Relaxed structures: Fm-3m LiI(100) on P-62m SrP(10-10)

6 cells of LiI(100) on 2 of SrP(10-10), with [011] along [1-210]; the film is strained by −4.6% and −4.8% in the plane and +3.7% along its normal. The learned potential PET-MAD placed the film on the substrate, for up to three pairs of terminations. DFT then relaxed up to 6 Å on each side of the interface, with the rest of the substrate held and the rest of the film rigid, and the same atoms of each slab alone.

The interface (42 I, 42 Li, 48 P and 48 Sr atoms), relaxed in r2SCAN+rVV10:
180
Lattice="0 8.0547 0 -12.0537 0 0 0 0 61.44" pbc="T T F"
Sr -9.039 5.834 6.844
Sr -3.013 5.834 6.844
P -10.937 8.027 7.036
P -7.145 8.034 7.035
P -4.91 8.027 7.036
P -1.118 8.034 7.035
Sr -6.026 2.644 7.131
Sr 0.001 2.644 7.131
Sr -9.04 1.116 9.236
Sr -3.014 1.116 9.236
P -10.174 4.026 9.16
P -7.906 4.023 9.159
P -4.148 4.026 9.16
P -1.88 4.023 9.159
Sr -6.029 6.464 9.314
Sr -0.002 6.464 9.314
Sr -6.027 2.801 11.378
Sr 0 2.801 11.378
P -10.9 0 11.579
P -7.181 0 11.579
P -4.873 0 11.579
P -1.154 0 11.579
Sr -9.04 5.479 11.768
Sr -3.013 5.479 11.768
Sr -9.04 1.452 13.714
Sr -3.013 1.452 13.714
P -10.9 4.027 13.904
P -7.181 4.027 13.904
P -4.873 4.027 13.904
P -1.154 4.027 13.904
Sr -6.027 6.828 14.104
Sr 0 6.828 14.104
P -10.162 0 16.229
P -7.919 0 16.229
P -4.135 0 16.229
P -1.892 0 16.229
Sr -6.027 2.453 16.229
Sr 0 2.453 16.229
Sr -9.04 5.151 16.229
Sr -3.013 5.151 16.229
Sr -6.027 6.828 18.354
Sr 0 6.828 18.354
P -10.9 4.027 18.554
P -7.181 4.027 18.554
P -4.873 4.027 18.554
P -1.154 4.027 18.554
Sr -9.04 1.452 18.744
Sr -3.013 1.452 18.744
Sr -9.04 5.479 20.69
Sr -3.013 5.479 20.69
P -10.9 0 20.88
P -7.181 0 20.88
P -4.873 0 20.88
P -1.154 0 20.88
Sr -6.027 2.801 21.08
Sr 0 2.801 21.08
Sr -9.04 1.123 23.205
Sr -3.013 1.123 23.205
P -10.162 4.027 23.205
P -7.919 4.027 23.205
P -4.135 4.027 23.205
P -1.892 4.027 23.205
Sr -6.027 6.481 23.205
Sr 0 6.481 23.205
Sr -6.027 2.801 25.329
Sr 0 2.801 25.329
P -10.9 0 25.53
P -7.181 0 25.53
P -4.873 0 25.53
P -1.154 0 25.53
Sr -9.04 5.479 25.72
Sr -3.013 5.479 25.72
Sr -9.04 1.452 27.665
Sr -3.013 1.452 27.665
P -10.9 4.027 27.855
P -7.181 4.027 27.855
P -4.873 4.027 27.855
P -1.154 4.027 27.855
Sr -12.043 6.825 28.089
Sr -6.042 6.828 28.087
Sr -6.022 2.443 30.114
Sr -0.005 2.427 30.1
Sr -3.019 5.211 30.112
P -4.153 0.009 30.245
P -1.882 0.002 30.247
Sr -9.046 5.182 30.209
P -10.169 0.024 30.297
P -7.918 0.032 30.29
P -4.812 4.108 32.329
P -1.221 4.095 32.278
P -11.004 4.036 32.352
P -7.088 4.045 32.364
Sr -3.014 1.699 32.493
Sr -11.998 6.795 32.483
Sr -6.095 6.808 32.452
Sr -9.044 1.78 32.709
Li -2.987 4.737 33.971
Li -12.032 3.558 34.424
Li -6.168 3.561 34.476
I -9.062 6.906 34.498
I -5.154 1.026 34.974
I -0.91 1.016 34.987
I -9.079 2.657 36.034
I -1.09 5.402 36.078
Li -10.573 0.38 36.23
I -5.21 5.438 36.197
Li -3.064 7.403 36.274
Li -7.048 7.543 36.284
Li -9.086 2.084 38.763
Li -1.063 5.776 38.866
I -11.092 7.939 38.958
I -7.122 7.946 39.048
I -3.076 7.915 39.046
Li -5.079 5.792 39.051
I -3.075 3.825 39.367
I -11.12 3.905 39.412
I -7.101 3.912 39.45
Li -5.106 1.926 39.523
Li -1.042 1.911 39.526
Li -9.127 5.876 39.568
I -9.111 1.868 42.404
I -5.093 1.868 42.404
I -1.075 1.868 42.404
Li -11.12 3.882 42.404
Li -7.102 3.882 42.404
Li -3.084 3.882 42.404
I -9.111 5.896 42.404
I -5.093 5.896 42.404
I -1.075 5.896 42.404
Li -11.12 7.91 42.404
Li -7.102 7.91 42.404
Li -3.084 7.91 42.404
Li -9.111 1.868 45.5
Li -5.093 1.868 45.5
Li -1.075 1.868 45.5
I -11.12 3.882 45.5
I -7.102 3.882 45.5
I -3.084 3.882 45.5
Li -9.111 5.896 45.5
Li -5.093 5.896 45.5
Li -1.075 5.896 45.5
I -11.12 7.91 45.5
I -7.102 7.91 45.5
I -3.084 7.91 45.5
I -9.111 1.868 48.596
I -5.093 1.868 48.596
I -1.075 1.868 48.596
Li -11.12 3.882 48.596
Li -7.102 3.882 48.596
Li -3.084 3.882 48.596
I -9.111 5.896 48.596
I -5.093 5.896 48.596
I -1.075 5.896 48.596
Li -11.12 7.91 48.596
Li -7.102 7.91 48.596
Li -3.084 7.91 48.596
I -11.119 3.88 51.625
I -7.101 3.88 51.625
I -3.083 3.88 51.625
I -11.119 7.907 51.625
I -7.101 7.907 51.625
I -3.083 7.907 51.625
Li -9.112 1.868 51.887
Li -5.094 1.868 51.887
Li -1.076 1.868 51.887
Li -9.112 5.895 51.887
Li -5.094 5.895 51.887
Li -1.076 5.895 51.887
Li -11.115 3.88 54.444
Li -7.097 3.88 54.444
Li -3.079 3.88 54.444
Li -11.115 7.907 54.444
Li -7.097 7.907 54.444
Li -3.079 7.907 54.444
I -9.105 1.864 54.817
I -5.087 1.864 54.817
I -1.069 1.864 54.817
I -9.105 5.891 54.817
I -5.087 5.891 54.817
I -1.069 5.891 54.817

The strained slab of Fm-3m LiI(100) alone (42 I and 42 Li atoms), relaxed in r2SCAN+rVV10:
84
Lattice="0 8.0547 0 -12.0537 0 0 0 0 32" pbc="T T F"
I -9.112 1.923 6.687
I -5.097 1.921 6.684
I -1.081 1.923 6.685
I -9.112 5.95 6.684
I -5.093 5.947 6.688
I -1.077 5.948 6.687
Li -11.123 3.934 7.064
Li -7.104 3.939 7.059
Li -3.091 3.941 7.06
Li -11.127 7.967 7.058
Li -7.108 7.961 7.062
Li -3.088 7.963 7.06
Li -9.118 1.922 9.623
Li -5.099 1.928 9.618
Li -1.079 1.925 9.619
Li -9.116 5.953 9.621
Li -5.101 5.951 9.638
Li -1.079 5.957 9.63
I -11.128 3.936 9.879
I -7.11 3.936 9.878
I -3.091 3.935 9.876
I -11.126 7.966 9.876
I -7.109 7.964 9.878
I -3.09 7.964 9.877
I -9.119 1.926 12.903
I -5.101 1.926 12.903
I -1.084 1.926 12.903
Li -11.128 3.94 12.903
Li -7.111 3.94 12.903
Li -3.093 3.94 12.903
I -9.119 5.954 12.903
I -5.101 5.954 12.903
I -1.084 5.954 12.903
Li -11.128 7.967 12.903
Li -7.111 7.967 12.903
Li -3.093 7.967 12.903
Li -9.119 1.926 15.999
Li -5.101 1.926 15.999
Li -1.084 1.926 15.999
I -11.128 3.94 15.999
I -7.111 3.94 15.999
I -3.093 3.94 15.999
Li -9.119 5.954 15.999
Li -5.101 5.954 15.999
Li -1.084 5.954 15.999
I -11.128 7.967 15.999
I -7.111 7.967 15.999
I -3.093 7.967 15.999
I -9.119 1.926 19.095
I -5.101 1.926 19.095
I -1.084 1.926 19.095
Li -11.128 3.94 19.095
Li -7.111 3.94 19.095
Li -3.093 3.94 19.095
I -9.119 5.954 19.095
I -5.101 5.954 19.095
I -1.084 5.954 19.095
Li -11.128 7.967 19.095
Li -7.111 7.967 19.095
Li -3.093 7.967 19.095
I -11.127 3.937 22.123
I -7.109 3.937 22.123
I -3.091 3.937 22.123
I -11.127 7.965 22.123
I -7.109 7.965 22.123
I -3.091 7.965 22.123
Li -9.121 1.925 22.386
Li -5.103 1.925 22.386
Li -1.085 1.925 22.386
Li -9.121 5.953 22.386
Li -5.103 5.953 22.386
Li -1.085 5.953 22.386
Li -11.124 3.937 24.942
Li -7.106 3.937 24.942
Li -3.088 3.937 24.942
Li -11.124 7.965 24.942
Li -7.106 7.965 24.942
Li -3.088 7.965 24.942
I -9.113 1.921 25.316
I -5.096 1.921 25.316
I -1.078 1.921 25.316
I -9.113 5.949 25.316
I -5.096 5.949 25.316
I -1.078 5.949 25.316
